Relaxed crystal structures

In2TeS (P-6m2), relaxed in r2SCAN+rVV10:
{"group": "P-6m2", "cell": {"a": 4.096, "c": 16.935}, "sites": [["In", "2g", 0, 0, 0.0816], ["In", "2h", "1/3", "2/3", 0.4173], ["Te", "2i", "2/3", "1/3", 0.1699], ["S", "2g", 0, 0, 0.3561]]}

Al2TeSe (P-6m2), relaxed in r2SCAN+rVV10:
{"group": "P-6m2", "cell": {"a": 3.918, "c": 16.879}, "sites": [["Al", "2g", 0, 0, 0.076], ["Al", "2h", "1/3", "2/3", 0.4239], ["Te", "2i", "2/3", "1/3", 0.1556], ["Se", "2g", 0, 0, 0.3608]]}

Al2TeSe2 (R-3m), relaxed in r2SCAN+rVV10:
{"group": "R-3m", "cell": {"a": 3.768, "c": 28.476}, "sites": [["Te", "3a", 0, 0, 0], ["Al", "6c", 0, 0, 0.4021], ["Se", "6c", 0, 0, 0.2233]]}

Ga2TeSe (P-6m2), relaxed in r2SCAN+rVV10:
{"group": "P-6m2", "cell": {"a": 3.921, "c": 16.426}, "sites": [["Ga", "2g", 0, 0, 0.0736], ["Ga", "2h", "1/3", "2/3", 0.4258], ["Te", "2i", "2/3", "1/3", 0.1542], ["Se", "2g", 0, 0, 0.36]]}

Ga2TeS (P-6m2), relaxed in r2SCAN+rVV10:
{"group": "P-6m2", "cell": {"a": 3.84, "c": 16.129}, "sites": [["Ga", "2g", 0, 0, 0.0748], ["Ga", "2h", "1/3", "2/3", 0.4242], ["Te", "2i", "2/3", "1/3", 0.1592], ["S", "2g", 0, 0, 0.3656]]}
